Relaxed structures from a DFT study of Al on C's site next to interstitial H in C (Fd-3m)

They can include metastable forms, forms that only their symmetry keeps from distorting, and reference structures, such as a clean host or a free molecule. Many lattices were held, and may come from another functional. Learned potentials proposed many of the starting structures, and made any amorphous part.

A supercell with the defect (1 Al, 95 C and 1 H atoms), relaxed in r2SCAN:
97
Lattice="-7.1196 3.5598 3.5598 -7.1196 -5.3397 1.7799 0 1.7799 8.8994" pbc="T T T"
C -3.995 -2.213 1.349
C -2.225 -0.442 1.338
C -4.892 -3.112 2.225
C -3.108 -1.332 2.229
C -1.339 0.446 2.225
C -4.901 0.456 2.232
C -7.568 -4.008 3.106
C -5.786 -2.223 3.103
C -7.571 -0.441 3.101
C -4.001 -0.441 3.108
C -5.786 1.338 3.114
C -2.233 1.335 3.109
C -10.247 -3.111 3.999
C -6.687 -3.122 3.98
C -8.49 -1.334 3.97
C -4.893 -1.329 3.982
C -3.122 0.441 4.003
C -6.674 0.471 3.978
C -8.453 2.228 4.012
C -4.898 2.223 3.998
C -7.626 -2.217 4.829
C -5.793 -0.391 4.835
C -11.124 -2.222 4.891
C -2.242 -0.464 4.893
C -9.329 -0.441 4.904
C -7.555 1.338 4.893
C -4.002 1.338 4.89
C -5.78 3.103 4.881
H -5.994 -2.03 5.535
C -6.765 -1.253 5.629
C -8.473 -3.118 5.779
C -13.796 -1.339 5.784
C -10.233 -1.334 5.782
C -3.122 -1.342 5.781
C -8.438 0.445 5.787
C -1.372 0.414 5.777
C -4.895 0.457 5.783
C -6.674 2.224 5.783
C -3.115 2.224 5.784
C -7.615 -4.047 6.683
C -9.346 -2.226 6.672
C -7.545 -0.456 6.686
C -11.118 -0.448 6.665
C -3.963 -0.395 6.69
C -9.323 1.331 6.663
C -5.779 1.339 6.675
C -2.217 1.347 6.682
C -7.564 3.112 6.672
Al -5.674 -2.327 6.915
C -12.02 -1.362 7.536
C -10.208 0.445 7.537
C -8.453 -1.349 7.571
C -6.657 0.448 7.575
C -3.087 0.482 7.563
C -8.454 2.219 7.562
C -4.895 2.228 7.566
C -6.683 3.997 7.561
C -6.867 -3.269 7.707
C -4.739 -1.138 7.718
C -11.121 -2.232 8.448
C -12.895 -0.483 8.411
C -9.334 -0.449 8.448
C -11.094 1.317 8.414
C -7.607 -2.247 8.504
C -5.752 -0.388 8.509
C -7.56 1.333 8.453
C -4 1.351 8.465
C -5.788 3.114 8.451
C -11.913 0.329 9.203
C -10.216 -1.359 9.345
C -8.454 0.443 9.34
C -6.678 2.226 9.346
C -8.477 -3.11 9.383
C -6.673 -1.332 9.356
C -4.896 0.487 9.388
C -3.124 2.233 9.357
C -9.35 -2.235 10.25
C -5.783 -2.222 10.239
C -11.102 -0.474 10.206
C -7.564 -0.443 10.234
C -9.346 1.334 10.227
C -7.571 3.107 10.232
C -4.013 3.119 10.237
C -5.782 1.357 10.252
C -12.026 -1.342 11.12
C -8.463 -1.335 11.121
C -10.239 0.45 11.112
C -6.68 0.451 11.122
C -8.46 2.225 11.119
C -6.677 3.981 11.147
C -12.937 -0.482 12.047
C -9.363 -0.44 11.995
C -9.331 3.124 12.018
C -7.564 4.89 12.025
C -11.08 1.371 12.055
C -12.02 0.453 12.912
C -10.203 2.232 12.939

A supercell with the defect (1 Al, 95 C and 1 H atoms), relaxed in HSE06:
97
Lattice="-7.1196 3.5598 3.5598 -7.1196 -5.3397 1.7799 0 1.7799 8.8994" pbc="T T T"
C -3.995 -2.214 1.349
C -2.225 -0.442 1.338
C -4.892 -3.112 2.225
C -3.108 -1.332 2.229
C -1.339 0.445 2.225
C -4.901 0.456 2.232
C -7.568 -4.008 3.106
C -5.786 -2.223 3.104
C -7.571 -0.44 3.101
C -4.001 -0.441 3.109
C -5.786 1.338 3.114
C -2.233 1.335 3.109
C -10.246 -3.111 3.999
C -6.687 -3.121 3.981
C -8.491 -1.333 3.969
C -4.893 -1.329 3.983
C -3.122 0.441 4.003
C -6.675 0.472 3.977
C -8.453 2.228 4.013
C -4.898 2.223 3.998
C -7.627 -2.217 4.827
C -5.793 -0.389 4.834
C -11.124 -2.222 4.891
C -2.242 -0.464 4.893
C -9.329 -0.441 4.905
C -7.556 1.338 4.892
C -4.002 1.338 4.89
C -5.78 3.103 4.881
H -6 -2.026 5.531
C -6.769 -1.248 5.623
C -8.472 -3.117 5.779
C -13.796 -1.339 5.784
C -10.233 -1.334 5.782
C -3.122 -1.342 5.781
C -8.438 0.444 5.787
C -1.372 0.414 5.777
C -4.895 0.457 5.783
C -6.673 2.224 5.783
C -3.115 2.224 5.784
C -7.615 -4.048 6.683
C -9.346 -2.226 6.672
C -7.546 -0.455 6.686
C -11.119 -0.448 6.665
C -3.963 -0.395 6.689
C -9.323 1.331 6.663
C -5.779 1.339 6.675
C -2.217 1.348 6.682
C -7.564 3.112 6.672
Al -5.673 -2.328 6.914
C -12.02 -1.362 7.536
C -10.208 0.445 7.537
C -8.452 -1.349 7.571
C -6.657 0.447 7.575
C -3.087 0.482 7.564
C -8.454 2.219 7.563
C -4.894 2.228 7.566
C -6.682 3.998 7.562
C -6.868 -3.271 7.709
C -4.737 -1.137 7.721
C -11.121 -2.232 8.448
C -12.896 -0.483 8.412
C -9.334 -0.45 8.448
C -11.094 1.317 8.414
C -7.608 -2.246 8.505
C -5.753 -0.387 8.51
C -7.56 1.333 8.453
C -4 1.351 8.465
C -5.788 3.113 8.451
C -11.909 0.325 9.202
C -10.215 -1.36 9.345
C -8.453 0.443 9.341
C -6.678 2.226 9.346
C -8.477 -3.111 9.383
C -6.673 -1.332 9.356
C -4.895 0.487 9.388
C -3.123 2.232 9.358
C -5.783 -2.222 10.239
C -11.1 -0.476 10.206
C -7.565 -0.443 10.234
C -9.346 1.334 10.227
C -7.572 3.107 10.232
C -4.013 3.118 10.237
C -9.35 -2.236 10.25
C -5.782 1.357 10.252
C -12.025 -1.342 11.12
C -8.463 -1.335 11.121
C -10.239 0.45 11.112
C -6.68 0.451 11.122
C -8.46 2.225 11.119
C -6.677 3.981 11.147
C -12.936 -0.483 12.049
C -9.364 -0.441 11.995
C -9.332 3.124 12.018
C -7.564 4.89 12.025
C -11.079 1.37 12.057
C -12.02 0.452 12.912
C -10.203 2.232 12.939

A supercell with the defect (1 Al, 95 C and 1 H atoms), relaxed in PBEsol:
97
Lattice="-7.1196 3.5598 3.5598 -7.1196 -5.3397 1.7799 0 1.7799 8.8994" pbc="T T T"
C -3.995 -2.214 1.349
C -2.225 -0.442 1.338
C -4.892 -3.113 2.225
C -3.108 -1.331 2.229
C -1.339 0.445 2.225
C -4.901 0.457 2.233
C -7.569 -4.009 3.105
C -5.786 -2.223 3.104
C -7.571 -0.441 3.103
C -4 -0.44 3.108
C -5.786 1.337 3.115
C -2.233 1.335 3.11
C -10.246 -3.111 3.999
C -6.688 -3.123 3.98
C -8.491 -1.334 3.971
C -4.892 -1.328 3.982
C -3.122 0.441 4.003
C -6.675 0.471 3.979
C -8.453 2.228 4.013
C -4.898 2.223 3.998
C -7.625 -2.219 4.83
C -5.791 -0.391 4.837
C -11.124 -2.222 4.891
C -2.242 -0.465 4.893
C -9.328 -0.441 4.906
C -7.556 1.338 4.893
C -4.002 1.338 4.891
C -5.78 3.102 4.88
H -5.964 -2.059 5.492
C -6.764 -1.254 5.63
C -8.472 -3.118 5.779
C -13.796 -1.339 5.783
C -10.233 -1.334 5.782
C -3.123 -1.342 5.781
C -8.438 0.445 5.788
C -1.373 0.413 5.778
C -4.894 0.457 5.784
C -6.674 2.224 5.783
C -3.114 2.224 5.785
C -7.615 -4.049 6.682
C -9.345 -2.226 6.673
C -7.546 -0.454 6.685
C -11.118 -0.448 6.665
C -3.961 -0.394 6.688
C -9.323 1.332 6.663
C -5.779 1.339 6.675
C -2.216 1.349 6.682
C -7.565 3.112 6.672
Al -5.694 -2.306 6.912
C -12.019 -1.362 7.535
C -10.208 0.445 7.537
C -8.453 -1.348 7.571
C -6.658 0.447 7.575
C -3.086 0.483 7.564
C -8.454 2.22 7.563
C -4.895 2.228 7.566
C -6.683 3.998 7.561
C -6.871 -3.277 7.713
C -4.73 -1.135 7.725
C -11.121 -2.231 8.449
C -12.898 -0.485 8.41
C -9.334 -0.449 8.449
C -11.093 1.318 8.413
C -7.607 -2.246 8.505
C -5.753 -0.387 8.51
C -7.56 1.333 8.453
C -4 1.351 8.465
C -5.789 3.114 8.451
C -11.915 0.33 9.201
C -10.218 -1.357 9.345
C -8.454 0.443 9.341
C -6.678 2.226 9.346
C -8.478 -3.11 9.384
C -6.673 -1.332 9.356
C -4.895 0.488 9.389
C -3.125 2.233 9.358
C -5.783 -2.222 10.239
C -11.106 -0.471 10.209
C -7.565 -0.443 10.234
C -9.347 1.335 10.228
C -7.572 3.107 10.232
C -4.013 3.119 10.238
C -9.352 -2.234 10.251
C -5.783 1.358 10.253
C -12.026 -1.34 11.121
C -8.464 -1.334 11.122
C -10.241 0.451 11.113
C -6.68 0.451 11.122
C -8.461 2.225 11.12
C -6.678 3.98 11.148
C -12.935 -0.483 12.048
C -9.364 -0.441 11.995
C -9.331 3.124 12.019
C -7.564 4.89 12.025
C -11.079 1.37 12.057
C -12.02 0.452 12.911
C -10.202 2.232 12.94

A supercell with the defect (1 Al, 95 C and 1 H atoms), relaxed in RPBE:
97
Lattice="-7.1196 3.5598 3.5598 -7.1196 -5.3397 1.7799 0 1.7799 8.8994" pbc="T T T"
C -3.995 -2.214 1.349
C -2.225 -0.442 1.338
C -4.892 -3.112 2.225
C -3.108 -1.332 2.229
C -1.339 0.445 2.225
C -4.901 0.457 2.233
C -7.569 -4.009 3.105
C -5.786 -2.223 3.104
C -7.571 -0.441 3.102
C -4 -0.441 3.108
C -5.786 1.338 3.115
C -2.233 1.335 3.109
C -10.246 -3.111 3.999
C -6.688 -3.122 3.98
C -8.49 -1.334 3.971
C -4.892 -1.329 3.983
C -3.122 0.441 4.003
C -6.675 0.471 3.978
C -8.453 2.228 4.013
C -4.898 2.223 3.998
C -7.625 -2.219 4.83
C -5.791 -0.391 4.836
C -11.124 -2.222 4.891
C -2.242 -0.465 4.893
C -9.328 -0.442 4.906
C -7.556 1.338 4.893
C -4.002 1.338 4.89
C -5.78 3.102 4.88
H -5.977 -2.046 5.514
C -6.763 -1.255 5.63
C -8.472 -3.118 5.779
C -13.796 -1.339 5.783
C -10.233 -1.334 5.782
C -3.123 -1.342 5.781
C -8.437 0.444 5.788
C -1.372 0.413 5.777
C -4.894 0.457 5.783
C -6.674 2.224 5.783
C -3.114 2.224 5.784
C -7.615 -4.049 6.681
C -9.345 -2.226 6.672
C -7.545 -0.456 6.686
C -11.118 -0.448 6.665
C -3.962 -0.394 6.687
C -9.323 1.332 6.663
C -5.779 1.339 6.675
C -2.216 1.348 6.681
C -7.564 3.112 6.672
Al -5.682 -2.319 6.916
C -12.019 -1.362 7.535
C -10.208 0.445 7.537
C -8.452 -1.349 7.571
C -6.657 0.447 7.575
C -3.087 0.483 7.564
C -8.454 2.22 7.562
C -4.895 2.228 7.566
C -6.683 3.998 7.561
C -6.871 -3.274 7.71
C -4.733 -1.135 7.722
C -11.121 -2.231 8.448
C -12.897 -0.484 8.411
C -9.334 -0.449 8.448
C -11.094 1.318 8.413
C -7.607 -2.246 8.505
C -5.754 -0.387 8.51
C -7.561 1.333 8.453
C -4 1.351 8.465
C -5.789 3.114 8.451
C -11.914 0.329 9.201
C -10.217 -1.358 9.345
C -8.454 0.443 9.341
C -6.678 2.226 9.346
C -8.478 -3.11 9.384
C -6.673 -1.332 9.355
C -4.896 0.487 9.389
C -3.124 2.233 9.358
C -5.783 -2.222 10.238
C -11.104 -0.472 10.208
C -7.565 -0.443 10.234
C -9.347 1.335 10.227
C -7.572 3.107 10.232
C -4.013 3.119 10.237
C -9.351 -2.234 10.251
C -5.783 1.358 10.253
C -12.026 -1.34 11.12
C -8.463 -1.334 11.121
C -10.241 0.451 11.113
C -6.68 0.451 11.122
C -8.461 2.225 11.12
C -6.678 3.98 11.148
C -12.936 -0.482 12.048
C -9.364 -0.441 11.995
C -9.332 3.124 12.019
C -7.564 4.89 12.025
C -11.079 1.37 12.056
C -12.02 0.453 12.911
C -10.202 2.232 12.94
